Relaxed structures from a DFT study of the Mo-terminated A15 Mo3Si(001) / 7 atomic planes of N-terminated rock-salt TiN(111) / Mo-terminated A15 Mo3Si(001) junction

They can include metastable forms and reference structures, such as a clean host or a free molecule. Learned potentials proposed many of the starting structures, and made any amorphous part.

The stack (Mo84N40Si26Ti30), relaxed in r2SCAN under constraints:
180
Lattice="4.9837 0 0 0 14.7555 0 0 0 44" pbc="T T F"
Mo 0.009 2.466 6.5
Mo 0.009 7.385 6.5
Mo 0.009 12.303 6.5
Si 0.009 0.007 7.711
Mo 2.501 1.238 7.711
Mo 2.501 3.695 7.711
Si 0.009 4.926 7.711
Mo 2.501 6.157 7.711
Mo 2.501 8.613 7.711
Si 0.009 9.844 7.711
Mo 2.501 11.075 7.711
Mo 2.501 13.532 7.711
Mo 0.009 2.466 8.922
Mo 0.009 7.385 8.922
Mo 0.009 12.303 8.922
Mo 1.254 0.007 10.134
Mo 3.748 0.007 10.134
Si 2.501 2.466 10.134
Mo 1.254 4.926 10.134
Mo 3.748 4.926 10.134
Si 2.501 7.385 10.134
Mo 1.254 9.844 10.134
Mo 3.748 9.844 10.134
Si 2.501 12.303 10.134
Mo 0.004 2.483 11.436
Mo 0.013 12.311 11.408
Mo 0.009 7.361 11.452
Si 0.026 0.025 12.542
Mo 2.495 6.148 12.519
Mo 2.501 8.604 12.468
Si 0.02 9.83 12.462
Mo 2.505 11.08 12.489
Mo 2.504 13.538 12.54
Mo 2.493 1.253 12.576
Mo 2.497 3.689 12.558
Si 4.979 4.924 12.565
Mo 0.005 7.393 13.942
Mo 0.001 12.288 13.868
Mo 4.959 2.483 13.962
Mo 3.793 9.847 14.741
Mo 1.303 9.825 14.772
Mo 1.26 4.981 14.881
Mo 3.678 5.008 14.902
Si 2.488 7.417 14.858
Si 2.482 12.252 14.883
Mo 1.225 14.724 14.938
Mo 3.768 14.723 14.858
Si 2.462 2.524 14.965
Mo 0.176 2.63 16.633
Mo 0.218 11.935 16.743
Mo 0.237 8.961 17.042
Mo 2.813 10.29 17.033
Mo 2.646 1.271 17.128
Mo 2.669 13.345 17.117
Si 0.153 5.684 17.209
N 0.934 7.156 18.004
N 0.967 4.356 18.113
N 0.992 1.416 18.23
N 3.569 2.822 18.17
N 3.644 5.782 18.189
N 3.499 8.773 18.203
N 1.009 10.366 18.171
N 3.6 11.783 18.195
N 1.014 13.199 18.274
N 3.571 14.681 18.358
Ti 1.854 2.958 19.273
Ti 1.935 5.847 19.282
Ti 4.316 7.328 19.33
Ti 1.863 8.726 19.336
Ti 4.388 1.381 19.39
Ti 4.303 4.275 19.378
Ti 1.851 11.711 19.427
Ti 4.374 13.248 19.429
Ti 1.817 14.71 19.43
Ti 4.362 10.259 19.483
N 0.214 2.863 20.629
N 2.678 4.348 20.593
N 0.21 5.809 20.589
N 2.678 7.284 20.578
N 0.203 8.774 20.605
N 2.682 1.403 20.667
N 2.682 10.255 20.656
N 0.205 11.756 20.677
N 2.679 13.201 20.679
N 0.183 14.67 20.725
Ti 1.051 4.324 21.839
Ti 3.509 5.814 21.8
Ti 1.007 7.306 21.806
Ti 3.493 8.743 21.819
Ti 0.99 1.418 21.926
Ti 3.513 2.871 21.883
Ti 1.02 10.249 21.884
Ti 3.532 11.754 21.947
Ti 1.035 13.192 21.96
Ti 3.517 14.685 21.965
N 1.858 5.827 23.039
N 1.827 2.88 23.135
N 4.343 4.339 23.097
N 4.346 7.297 23.087
N 1.836 8.742 23.088
N 4.343 10.243 23.111
N 4.348 1.394 23.172
N 1.837 11.724 23.16
N 4.348 13.214 23.188
N 1.832 14.688 23.176
Ti 0.225 5.787 24.335
Ti 2.65 7.251 24.337
Ti 0.191 8.787 24.339
Ti 2.662 10.239 24.283
Ti 2.722 1.467 24.385
Ti 2.637 4.361 24.375
Ti 0.179 11.771 24.433
Ti 2.709 13.17 24.435
Ti 0.188 2.784 24.491
Ti 0.107 14.652 24.486
N 3.455 5.817 25.406
N 1.05 4.326 25.535
N 1.03 7.299 25.493
N 3.456 2.92 25.593
N 3.424 8.714 25.571
N 1.033 10.128 25.597
N 3.524 11.727 25.563
N 3.382 14.716 25.574
N 1.075 1.387 25.654
N 1.108 13.344 25.764
Si 1.892 0.062 26.557
Mo 4.378 4.47 26.635
Mo 4.358 7.151 26.646
Mo 4.208 10.209 26.731
Mo 1.801 11.537 26.722
Mo 1.83 8.554 27.033
Mo 1.868 3.116 27.135
Si 4.54 3.224 28.8
Mo 0.795 5.779 28.829
Mo 3.325 0.74 28.864
Mo 0.758 0.767 28.885
Mo 3.235 5.78 28.903
Si 4.514 8.252 28.879
Si 4.517 13.086 28.908
Mo 0.724 10.676 28.993
Mo 3.218 10.656 29.024
Mo 2.045 3.265 29.807
Mo 2.017 13.109 29.823
Mo 2.016 8.216 29.899
Si 2.026 0.823 31.2
Mo 4.509 2.058 31.208
Mo 4.511 4.494 31.189
Si 1.996 5.723 31.224
Mo 4.5 6.966 31.225
Mo 4.511 14.355 31.247
Mo 4.5 9.423 31.276
Si 2.002 10.673 31.304
Mo 4.504 11.899 31.298
Mo 2.017 3.265 32.331
Mo 2.013 13.143 32.313
Mo 2.009 8.192 32.359
Mo 0.767 0.822 33.633
Mo 3.258 0.822 33.633
Si 4.504 3.281 33.633
Mo 0.767 5.741 33.633
Mo 3.258 5.741 33.633
Si 4.504 8.2 33.633
Mo 0.767 10.659 33.633
Mo 3.258 10.659 33.633
Si 4.504 13.118 33.633
Mo 2.013 3.281 34.845
Mo 2.013 8.2 34.845
Mo 2.013 13.118 34.845
Si 2.013 0.822 36.055
Mo 4.504 2.053 36.055
Mo 4.504 4.51 36.055
Si 2.013 5.741 36.055
Mo 4.504 6.972 36.055
Mo 4.504 9.428 36.055
Si 2.013 10.659 36.055
Mo 4.504 11.89 36.055
Mo 4.504 14.347 36.055
Mo 2.013 3.281 37.266
Mo 2.013 8.2 37.266
Mo 2.013 13.118 37.266

The stack (Mo84N40Si26Ti30), relaxed in r2SCAN under constraints:
180
Lattice="4.9837 0 0 0 14.7555 0 0 0 44" pbc="T T F"
Mo 0.009 2.466 6.5
Mo 0.009 7.385 6.5
Mo 0.009 12.303 6.5
Si 0.009 0.007 7.711
Mo 2.501 1.238 7.711
Mo 2.501 3.695 7.711
Si 0.009 4.926 7.711
Mo 2.501 6.157 7.711
Mo 2.501 8.613 7.711
Si 0.009 9.844 7.711
Mo 2.501 11.075 7.711
Mo 2.501 13.532 7.711
Mo 0.009 2.466 8.922
Mo 0.009 7.385 8.922
Mo 0.009 12.303 8.922
Mo 1.254 0.007 10.134
Mo 3.748 0.007 10.134
Si 2.501 2.466 10.134
Mo 1.254 4.926 10.134
Mo 3.748 4.926 10.134
Si 2.501 7.385 10.134
Mo 1.254 9.844 10.134
Mo 3.748 9.844 10.134
Si 2.501 12.303 10.134
Mo 0.011 2.484 11.43
Mo 0.008 12.309 11.406
Mo 0.01 7.361 11.453
Si 4.976 0.023 12.539
Mo 2.505 6.148 12.52
Mo 2.504 8.604 12.469
Si 0.001 9.829 12.467
Mo 2.498 11.077 12.492
Mo 2.499 13.535 12.541
Mo 2.504 1.253 12.574
Mo 2.506 3.692 12.558
Si 0.019 4.926 12.568
Mo 0.012 7.395 13.944
Mo 0.014 12.281 13.865
Mo 0.037 2.483 13.951
Mo 1.226 9.841 14.751
Mo 3.716 9.818 14.782
Mo 1.309 5.011 14.902
Mo 3.73 4.984 14.89
Si 2.511 7.416 14.859
Si 2.509 12.244 14.885
Mo 1.232 14.728 14.857
Mo 3.774 14.72 14.929
Si 2.53 2.527 14.958
Mo 4.877 2.647 16.609
Mo 4.838 11.934 16.726
Mo 2.226 10.277 17.05
Mo 2.384 1.287 17.118
Mo 4.813 8.961 17.07
Mo 2.373 13.345 17.109
Si 4.908 5.713 17.225
N 4.114 7.173 18.034
N 4.08 4.39 18.121
N 4.048 1.446 18.203
N 1.473 2.853 18.158
N 1.406 5.813 18.227
N 1.545 8.768 18.24
N 4.032 10.365 18.185
N 1.44 11.778 18.195
N 4.026 13.186 18.252
N 1.461 14.686 18.329
Ti 3.181 2.974 19.271
Ti 3.115 5.874 19.298
Ti 0.653 1.392 19.358
Ti 0.744 4.294 19.37
Ti 0.719 7.34 19.399
Ti 3.175 8.74 19.369
Ti 0.662 13.253 19.413
Ti 3.228 14.718 19.384
Ti 0.683 10.259 19.498
Ti 3.191 11.714 19.454
N 2.366 1.435 20.623
N 4.833 2.9 20.618
N 2.367 4.389 20.597
N 4.836 5.842 20.629
N 2.367 7.302 20.635
N 4.833 8.779 20.66
N 2.353 10.243 20.679
N 4.833 11.745 20.683
N 2.356 13.203 20.652
N 4.852 14.69 20.681
Ti 4.049 1.428 21.854
Ti 1.546 2.907 21.858
Ti 3.999 4.387 21.868
Ti 1.532 5.828 21.871
Ti 4.015 7.324 21.906
Ti 1.547 8.768 21.91
Ti 4 10.247 21.919
Ti 1.498 11.727 21.922
Ti 4 13.211 21.902
Ti 1.548 14.698 21.876
N 0.714 1.408 23.096
N 3.193 2.91 23.098
N 0.712 4.374 23.118
N 3.179 5.851 23.141
N 0.711 7.312 23.149
N 0.695 13.22 23.097
N 3.191 14.706 23.125
N 3.18 8.765 23.181
N 0.713 10.253 23.161
N 3.18 11.719 23.155
Ti 2.356 1.438 24.323
Ti 4.863 2.894 24.28
Ti 2.373 4.415 24.405
Ti 4.827 5.815 24.379
Ti 4.803 8.859 24.41
Ti 4.894 11.761 24.419
Ti 2.319 13.192 24.393
Ti 4.883 14.654 24.365
Ti 2.432 7.279 24.475
Ti 2.366 10.179 24.509
N 4 4.382 25.539
N 4.085 13.222 25.451
N 1.524 14.723 25.522
N 4.105 1.376 25.582
N 1.513 2.794 25.589
N 4.143 7.341 25.555
N 4.073 10.302 25.622
N 1.498 11.709 25.573
N 1.435 5.977 25.739
N 1.467 8.764 25.654
Si 0.647 7.436 26.551
Mo 3.312 2.874 26.731
Mo 0.727 4.193 26.711
Mo 3.158 11.867 26.663
Mo 3.175 14.567 26.673
Mo 0.722 1.235 27.034
Mo 0.675 10.499 27.161
Si 2.967 10.618 28.821
Mo 1.73 13.179 28.845
Si 2.981 0.901 28.899
Si 2.995 5.729 28.917
Mo 4.189 8.133 28.874
Mo 1.768 8.159 28.886
Mo 4.27 13.173 28.929
Mo 1.8 3.329 28.996
Mo 4.291 3.302 29.027
Mo 0.51 5.752 29.834
Mo 0.48 10.66 29.821
Mo 0.5 0.863 29.909
Si 0.502 8.219 31.209
Mo 2.999 9.453 31.219
Mo 2.999 11.892 31.205
Si 0.531 13.121 31.24
Mo 3.004 14.365 31.238
Mo 3.008 2.069 31.286
Si 0.522 3.316 31.311
Mo 3.003 4.541 31.308
Mo 3.002 6.997 31.257
Mo 0.512 5.784 32.324
Mo 0.51 10.661 32.345
Mo 0.514 0.837 32.369
Si 3.005 0.841 33.644
Mo 1.758 3.301 33.644
Mo 4.251 3.301 33.644
Si 3.005 5.76 33.644
Mo 1.758 8.219 33.644
Mo 4.251 8.219 33.644
Si 3.005 10.678 33.644
Mo 1.758 13.138 33.644
Mo 4.251 13.138 33.644
Mo 0.513 0.841 34.856
Mo 0.513 5.76 34.856
Mo 0.513 10.678 34.856
Mo 3.005 2.07 36.067
Si 0.513 3.301 36.067
Mo 3.005 4.532 36.067
Mo 3.005 6.988 36.067
Si 0.513 8.219 36.067
Mo 3.005 9.45 36.067
Mo 3.005 11.907 36.067
Si 0.513 13.138 36.067
Mo 3.005 14.369 36.067
Mo 0.513 0.841 37.278
Mo 0.513 5.76 37.278
Mo 0.513 10.678 37.278

The stack (Mo84N40Si26Ti30), relaxed in r2SCAN under constraints:
180
Lattice="4.9837 0 0 0 14.7555 0 0 0 44" pbc="T T F"
Mo 0.009 2.466 6.5
Mo 0.009 7.385 6.5
Mo 0.009 12.303 6.5
Si 0.009 0.007 7.711
Mo 2.501 1.238 7.711
Mo 2.501 3.695 7.711
Si 0.009 4.926 7.711
Mo 2.501 6.157 7.711
Mo 2.501 8.613 7.711
Si 0.009 9.844 7.711
Mo 2.501 11.075 7.711
Mo 2.501 13.532 7.711
Mo 0.009 2.466 8.922
Mo 0.009 7.385 8.922
Mo 0.009 12.303 8.922
Mo 1.254 0.007 10.134
Mo 3.748 0.007 10.134
Si 2.501 2.466 10.134
Mo 1.254 4.926 10.134
Mo 3.748 4.926 10.134
Si 2.501 7.385 10.134
Mo 1.254 9.844 10.134
Mo 3.748 9.844 10.134
Si 2.501 12.303 10.134
Mo 0.003 2.484 11.438
Mo 0.014 12.311 11.408
Mo 0.009 7.361 11.452
Si 0.027 0.026 12.54
Mo 2.496 6.149 12.518
Mo 2.502 8.605 12.467
Si 0.021 9.83 12.462
Mo 2.506 11.079 12.49
Mo 2.505 13.536 12.54
Mo 2.492 1.252 12.575
Mo 2.496 3.691 12.557
Si 4.979 4.925 12.566
Mo 0.005 7.396 13.942
Mo 0.007 12.287 13.869
Mo 4.952 2.484 13.969
Mo 3.795 9.846 14.742
Mo 1.306 9.827 14.774
Mo 1.259 4.987 14.881
Mo 3.678 5.012 14.902
Si 2.489 7.419 14.858
Si 2.489 12.253 14.885
Mo 1.226 14.723 14.938
Mo 3.769 14.728 14.854
Si 2.451 2.528 14.956
Mo 0.212 2.642 16.647
Mo 0.227 11.935 16.73
Mo 0.25 8.964 17.048
Mo 2.823 10.291 17.035
Mo 2.672 1.276 17.111
Mo 2.679 13.343 17.121
Si 0.175 5.704 17.202
N 0.953 7.168 18.011
N 0.987 4.369 18.101
N 1.015 1.416 18.229
N 3.589 2.828 18.158
N 3.662 5.794 18.18
N 3.518 8.78 18.217
N 1.023 10.377 18.173
N 3.618 11.785 18.194
N 1.029 13.193 18.267
N 3.588 14.682 18.354
Ti 1.874 2.96 19.254
Ti 1.956 5.848 19.276
Ti 4.333 7.326 19.339
Ti 1.872 8.728 19.324
Ti 4.399 1.385 19.387
Ti 4.329 4.281 19.36
Ti 4.396 13.249 19.426
Ti 1.83 14.713 19.419
Ti 4.375 10.27 19.487
Ti 1.876 11.721 19.455
N 0.237 2.868 20.608
N 2.692 4.366 20.587
N 0.217 5.83 20.587
N 2.689 7.3 20.579
N 0.224 8.778 20.616
N 2.705 1.411 20.653
N 2.698 10.242 20.659
N 0.214 11.751 20.69
N 2.699 13.208 20.675
N 0.211 14.68 20.723
Ti 1.034 4.355 21.825
Ti 3.509 5.84 21.818
Ti 1.042 7.319 21.845
Ti 1.046 1.442 21.89
Ti 3.525 2.899 21.851
Ti 3.52 8.768 21.855
Ti 1.056 10.249 21.893
Ti 3.539 11.735 21.939
Ti 3.535 14.653 21.95
Ti 1.05 13.179 21.96
N 4.365 1.419 23.128
N 1.867 2.872 23.13
N 4.361 4.345 23.082
N 1.874 5.862 23.086
N 4.338 7.296 23.088
N 1.879 8.768 23.13
N 4.348 10.24 23.115
N 1.876 11.714 23.154
N 4.331 13.214 23.178
N 1.865 14.679 23.179
Ti 2.686 4.365 24.255
Ti 0.201 5.822 24.255
Ti 0.232 8.725 24.343
Ti 0.212 2.821 24.419
Ti 2.72 7.385 24.432
Ti 2.573 10.252 24.406
Ti 0.231 11.785 24.382
Ti 0.157 14.694 24.435
Ti 2.757 1.387 24.455
Ti 2.699 13.108 24.507
N 3.509 2.91 25.548
N 1.055 4.37 25.508
N 0.964 7.335 25.53
N 0.897 10.24 25.525
N 1.033 1.405 25.562
N 3.58 5.92 25.569
N 3.576 8.855 25.6
N 3.564 11.616 25.619
N 0.966 13.166 25.604
N 3.562 14.623 25.618
Si 4.369 10.236 26.462
Mo 4.304 4.435 26.699
Mo 1.809 5.91 26.684
Mo 1.833 14.637 26.685
Mo 1.859 2.895 26.788
Mo 4.339 7.386 27.088
Mo 4.327 13.14 27.086
Si 2.023 7.729 28.723
Si 2.04 12.754 28.718
Mo 0.871 10.23 28.755
Mo 3.272 10.236 28.849
Mo 0.758 0.476 28.973
Mo 3.282 0.465 28.96
Mo 0.761 5.26 28.993
Mo 3.243 5.274 28.995
Si 2.014 2.848 29.153
Mo 4.516 7.764 29.821
Mo 4.528 12.712 29.792
Mo 4.496 2.86 29.906
Mo 2.013 6.586 31.227
Mo 2.024 9.017 31.184
Si 4.538 10.244 31.166
Mo 2.027 11.477 31.181
Mo 2.03 13.918 31.2
Si 4.506 0.375 31.271
Mo 2.02 1.623 31.339
Mo 2.014 4.112 31.343
Si 4.505 5.341 31.297
Mo 4.508 7.809 32.327
Mo 4.516 12.673 32.32
Mo 4.509 2.852 32.366
Mo 0.769 0.402 33.64
Mo 3.263 0.402 33.64
Si 2.016 2.861 33.64
Mo 0.769 5.321 33.64
Mo 3.263 5.321 33.64
Si 2.016 7.78 33.64
Mo 0.769 10.239 33.64
Mo 3.263 10.239 33.64
Si 2.016 12.698 33.64
Mo 4.508 2.861 34.852
Mo 4.508 7.78 34.852
Mo 4.508 12.698 34.852
Si 4.508 0.402 36.063
Mo 2.016 1.633 36.063
Mo 2.016 4.09 36.063
Si 4.508 5.321 36.063
Mo 2.016 6.552 36.063
Mo 2.016 9.008 36.063
Si 4.508 10.239 36.063
Mo 2.016 11.47 36.063
Mo 2.016 13.927 36.063
Mo 4.508 2.861 37.274
Mo 4.508 7.78 37.274
Mo 4.508 12.698 37.274

The stack (Mo84N40Si26Ti30), relaxed in r2SCAN under constraints:
180
Lattice="4.9837 0 0 0 14.7555 0 0 0 44" pbc="T T F"
Mo 0 2.459 6.5
Mo 0 7.378 6.5
Mo 0 12.296 6.5
Si 0 0 7.711
Mo 2.492 1.231 7.711
Mo 2.492 3.688 7.711
Si 0 4.919 7.711
Mo 2.492 6.149 7.711
Mo 2.492 8.606 7.711
Si 0 9.837 7.711
Mo 2.492 11.068 7.711
Mo 2.492 13.525 7.711
Mo 0 2.459 8.922
Mo 0 7.378 8.922
Mo 0 12.296 8.922
Mo 1.245 0 10.134
Mo 3.738 0 10.134
Si 2.492 2.459 10.134
Mo 1.245 4.919 10.134
Mo 3.738 4.919 10.134
Si 2.492 7.378 10.134
Mo 1.245 9.837 10.134
Mo 3.738 9.837 10.134
Si 2.492 12.296 10.134
Mo 0.004 2.466 11.409
Mo 4.977 7.396 11.438
Mo 0 12.273 11.452
Mo 2.498 1.235 12.49
Mo 2.495 3.693 12.539
Si 0.019 4.937 12.539
Mo 2.487 11.061 12.519
Mo 2.493 13.516 12.469
Si 0.012 14.741 12.464
Mo 2.483 6.164 12.573
Mo 2.487 8.603 12.557
Si 4.97 9.837 12.566
Mo 4.977 2.443 13.868
Mo 4.98 12.307 13.943
Mo 4.943 7.395 13.967
Mo 3.788 0.002 14.745
Mo 3.759 4.88 14.85
Mo 1.299 14.735 14.777
Si 2.47 2.406 14.881
Mo 1.217 4.88 14.939
Mo 1.248 9.899 14.884
Mo 3.667 9.923 14.903
Si 2.48 12.329 14.86
Si 2.441 7.44 14.953
Mo 0.208 7.553 16.64
Mo 0.24 2.095 16.739
Mo 2.827 0.453 17.037
Mo 2.691 3.504 17.11
Mo 2.676 6.185 17.109
Mo 0.252 13.881 17.053
Si 0.18 10.619 17.207
N 0.954 12.084 18.016
N 0.99 9.282 18.106
N 1.028 0.536 18.178
N 3.622 1.944 18.197
N 1.021 6.335 18.221
N 3.595 7.742 18.158
N 3.667 10.709 18.184
N 3.519 13.696 18.221
N 1.041 3.35 18.268
N 3.593 4.838 18.352
Ti 1.884 7.873 19.265
Ti 1.955 10.757 19.286
Ti 1.876 13.65 19.332
Ti 4.402 3.407 19.434
Ti 1.836 4.873 19.423
Ti 4.411 6.299 19.377
Ti 4.328 9.199 19.361
Ti 4.334 12.244 19.351
Ti 4.38 0.431 19.49
Ti 1.878 1.878 19.46
N 2.714 6.325 20.648
N 0.237 7.783 20.62
N 2.695 9.275 20.59
N 0.22 10.736 20.589
N 2.688 12.208 20.582
N 0.225 13.693 20.619
N 2.703 0.406 20.668
N 0.222 1.913 20.693
N 2.712 3.362 20.685
N 0.221 4.835 20.709
Ti 1.051 9.266 21.833
Ti 3.52 10.733 21.815
Ti 1.034 12.219 21.828
Ti 3.513 13.665 21.85
Ti 1.042 0.406 21.89
Ti 3.563 4.838 21.919
Ti 1.045 6.327 21.892
Ti 3.518 7.806 21.857
Ti 3.561 1.888 21.951
Ti 1.074 3.349 21.955
N 4.35 0.413 23.145
N 4.367 6.33 23.108
N 1.861 7.815 23.116
N 4.353 9.266 23.108
N 1.874 10.745 23.063
N 4.346 12.191 23.082
N 1.849 13.665 23.132
N 1.882 1.883 23.167
N 4.385 3.369 23.179
N 1.888 4.858 23.162
Ti 0.241 10.73 24.348
Ti 0.168 13.69 24.324
Ti 2.647 0.423 24.374
Ti 2.718 3.386 24.424
Ti 2.732 6.361 24.394
Ti 0.225 7.734 24.42
Ti 2.681 9.305 24.376
Ti 2.665 12.162 24.354
Ti 0.293 1.992 24.54
Ti 0.136 4.872 24.494
N 1.039 0.361 25.544
N 3.502 7.835 25.528
N 0.996 9.235 25.544
N 3.528 10.738 25.519
N 1.001 12.192 25.502
N 3.503 13.652 25.535
N 3.513 1.846 25.648
N 1.024 3.39 25.573
N 3.559 4.896 25.568
N 1.062 6.351 25.568
Mo 1.968 4.86 26.695
Mo 4.419 0.292 26.846
Mo 4.328 9.28 26.806
Mo 4.324 12.12 26.806
Mo 1.823 13.568 26.764
Mo 1.884 7.821 26.858
Si 2.923 2.524 27.215
Mo 4.17 6.209 28.793
Mo 1.726 11.055 28.766
Mo 1.698 1.136 28.874
Si 0.515 3.706 28.853
Si 0.537 8.582 28.942
Si 0.44 13.494 28.89
Mo 1.664 6.132 29.008
Mo 4.249 1.315 29.072
Mo 4.249 10.989 29.059
Mo 3.015 3.725 29.722
Mo 3.003 8.589 29.749
Mo 2.956 13.478 29.707
Mo 0.495 4.917 31.222
Si 3.037 6.152 31.215
Mo 0.488 9.817 31.247
Si 2.901 11.064 31.231
Mo 0.474 12.282 31.224
Mo 0.464 14.739 31.238
Si 2.922 1.225 31.259
Mo 0.509 2.468 31.251
Mo 0.493 7.372 31.251
Mo 2.982 3.693 32.272
Mo 2.977 8.605 32.296
Mo 2.968 13.518 32.279
Mo 1.728 1.23 33.611
Mo 4.218 1.23 33.611
Si 0.481 3.69 33.611
Mo 1.728 6.149 33.611
Mo 4.218 6.149 33.611
Si 0.481 8.608 33.611
Mo 1.728 11.067 33.611
Mo 4.218 11.067 33.611
Si 0.481 13.527 33.611
Mo 2.973 3.69 34.823
Mo 2.973 8.608 34.823
Mo 2.973 13.527 34.823
Mo 0.481 -0.001 36.034
Si 2.973 1.23 36.034
Mo 0.481 2.461 36.034
Mo 0.481 4.918 36.034
Si 2.973 6.149 36.034
Mo 0.481 7.38 36.034
Mo 0.481 9.836 36.034
Si 2.973 11.067 36.034
Mo 0.481 12.298 36.034
Mo 2.973 3.69 37.245
Mo 2.973 8.608 37.245
Mo 2.973 13.527 37.245

The stack (Mo84N40Si26Ti30), relaxed in r2SCAN under constraints:
180
Lattice="4.9837 0 0 0 14.7555 0 0 0 44" pbc="T T F"
Mo 0 2.459 6.5
Mo 0 7.378 6.5
Mo 0 12.296 6.5
Si 0 0 7.711
Mo 2.492 1.231 7.711
Mo 2.492 3.688 7.711
Si 0 4.919 7.711
Mo 2.492 6.149 7.711
Mo 2.492 8.606 7.711
Si 0 9.837 7.711
Mo 2.492 11.068 7.711
Mo 2.492 13.525 7.711
Mo 0 2.459 8.922
Mo 0 7.378 8.922
Mo 0 12.296 8.922
Mo 1.245 0 10.134
Mo 3.738 0 10.134
Si 2.492 2.459 10.134
Mo 1.245 4.919 10.134
Mo 3.738 4.919 10.134
Si 2.492 7.378 10.134
Mo 1.245 9.837 10.134
Mo 3.738 9.837 10.134
Si 2.492 12.296 10.134
Mo 0.005 2.466 11.406
Mo 4.979 7.396 11.434
Mo 4.983 12.273 11.452
Mo 2.498 1.235 12.493
Mo 2.499 3.69 12.541
Si 0.02 4.936 12.54
Mo 2.485 11.061 12.518
Mo 2.492 13.516 12.468
Si 0.01 14.742 12.465
Mo 2.486 6.163 12.574
Mo 2.488 8.602 12.555
Si 4.971 9.838 12.565
Mo 0.006 2.442 13.869
Mo 4.978 12.31 13.944
Mo 4.947 7.394 13.958
Mo 3.775 0 14.749
Mo 1.289 14.74 14.777
Si 2.495 2.409 14.893
Mo 1.221 4.878 14.935
Mo 3.765 4.888 14.858
Mo 1.251 9.897 14.882
Mo 3.67 9.922 14.896
Si 2.478 12.33 14.858
Si 2.447 7.442 14.954
Mo 0.172 7.553 16.632
Mo 0.176 2.11 16.714
Mo 2.788 0.458 17.049
Mo 0.225 13.885 17.05
Mo 2.638 3.514 17.128
Mo 2.64 6.192 17.108
Si 0.14 10.631 17.197
N 0.923 12.095 18.006
N 0.954 9.296 18.094
N 0.985 0.552 18.181
N 3.583 1.954 18.198
N 0.981 6.341 18.223
N 3.555 7.75 18.155
N 3.632 10.724 18.178
N 3.495 13.712 18.228
N 0.991 3.355 18.261
N 3.557 4.842 18.352
Ti 1.838 7.882 19.253
Ti 4.294 9.205 19.342
Ti 1.929 10.785 19.262
Ti 1.832 13.661 19.325
Ti 4.374 3.41 19.434
Ti 1.801 4.878 19.411
Ti 4.364 6.297 19.375
Ti 4.304 12.261 19.354
Ti 4.337 0.451 19.497
Ti 1.843 1.893 19.482
N 2.668 6.338 20.64
N 0.198 7.8 20.596
N 2.653 9.291 20.567
N 0.18 10.754 20.585
N 2.654 12.231 20.585
N 0.197 13.707 20.626
N 2.678 0.411 20.667
N 0.192 1.916 20.709
N 2.669 3.37 20.684
N 0.176 4.846 20.718
Ti 3.499 7.822 21.842
Ti 1.001 9.291 21.832
Ti 3.457 10.741 21.806
Ti 1.003 12.229 21.842
Ti 1.049 0.405 21.896
Ti 3.477 4.838 21.936
Ti 0.99 6.363 21.871
Ti 3.501 13.686 21.866
Ti 3.537 1.898 21.953
Ti 1.006 3.363 21.965
N 4.325 6.344 23.106
N 1.819 7.804 23.106
N 4.302 9.259 23.074
N 1.83 10.778 23.072
N 4.31 12.23 23.083
N 1.845 13.705 23.142
N 4.34 0.421 23.172
N 1.861 1.89 23.162
N 4.323 3.397 23.186
N 1.828 4.863 23.173
Ti 0.152 10.729 24.196
Ti 2.639 9.31 24.298
Ti 0.219 1.939 24.432
Ti 0.171 4.902 24.423
Ti 2.706 6.341 24.401
Ti 0.142 7.768 24.37
Ti 2.619 12.267 24.355
Ti 0.197 13.762 24.379
Ti 2.583 0.408 24.508
Ti 2.711 3.3 24.501
N 3.457 7.838 25.517
N 0.965 9.284 25.508
N 0.899 12.138 25.54
N 1.026 0.421 25.622
N 3.515 1.926 25.639
N 0.99 3.434 25.57
N 3.453 4.842 25.588
N 1.005 6.373 25.562
N 3.5 10.828 25.577
N 3.556 13.585 25.624
Si 4.364 12.21 26.483
Mo 4.391 0.546 26.693
Mo 1.795 7.787 26.825
Mo 4.295 9.224 26.801
Mo 4.391 3.472 26.918
Mo 1.796 4.91 26.857
Mo 1.814 10.641 26.936
Mo 1.696 1.909 28.824
Mo 4.231 6.782 28.788
Mo 4.238 11.699 28.826
Si 2.932 9.231 28.917
Si 3.001 14.195 28.879
Mo 4.185 1.82 29.03
Si 3.041 4.296 28.974
Mo 1.761 6.698 29.089
Mo 1.767 11.847 29.077
Mo 0.463 9.222 29.704
Mo 0.519 4.296 29.768
Mo 0.522 14.189 29.833
Si 0.55 1.876 31.249
Mo 2.968 8.009 31.242
Mo 2.953 10.472 31.245
Mo 2.993 0.641 31.258
Mo 2.993 3.091 31.277
Mo 2.987 5.542 31.273
Si 0.41 6.793 31.251
Si 0.439 11.687 31.274
Mo 3.017 12.952 31.275
Mo 0.495 4.331 32.32
Mo 0.479 9.241 32.294
Mo 0.502 14.168 32.318
Mo 1.736 1.87 33.637
Mo 4.23 1.87 33.637
Si 2.983 4.329 33.637
Mo 1.736 6.788 33.637
Mo 4.23 6.788 33.637
Si 2.983 9.248 33.637
Mo 1.736 11.707 33.637
Mo 4.23 11.707 33.637
Si 2.983 14.166 33.637
Mo 0.491 4.329 34.849
Mo 0.491 9.248 34.849
Mo 0.491 14.166 34.849
Mo 2.983 0.639 36.06
Si 0.491 1.87 36.06
Mo 2.983 3.101 36.06
Mo 2.983 5.557 36.06
Si 0.491 6.788 36.06
Mo 2.983 8.019 36.06
Mo 2.983 10.476 36.06
Si 0.491 11.707 36.06
Mo 2.983 12.938 36.06
Mo 0.491 4.329 37.271
Mo 0.491 9.248 37.271
Mo 0.491 14.166 37.271
